Relaxed crystal structures

Ag2ZnSiS4 (Pmn21), relaxed in HSE06:
{"group": "Pmn2_1", "cell": {"a": 7.387, "b": 7.069, "c": 6.463}, "sites": [["Ag", "4b", 0.2428, 0.1659, 0], ["Zn", "2a", 0, 0.3619, 0.4825], ["Si", "2a", 0, 0.6628, 0.9852], ["S", "2a", 0, 0.3898, 0.8487], ["S", "2a", 0, 0.6525, 0.3146], ["S", "4b", 0.2367, 0.8172, 0.8913]]}
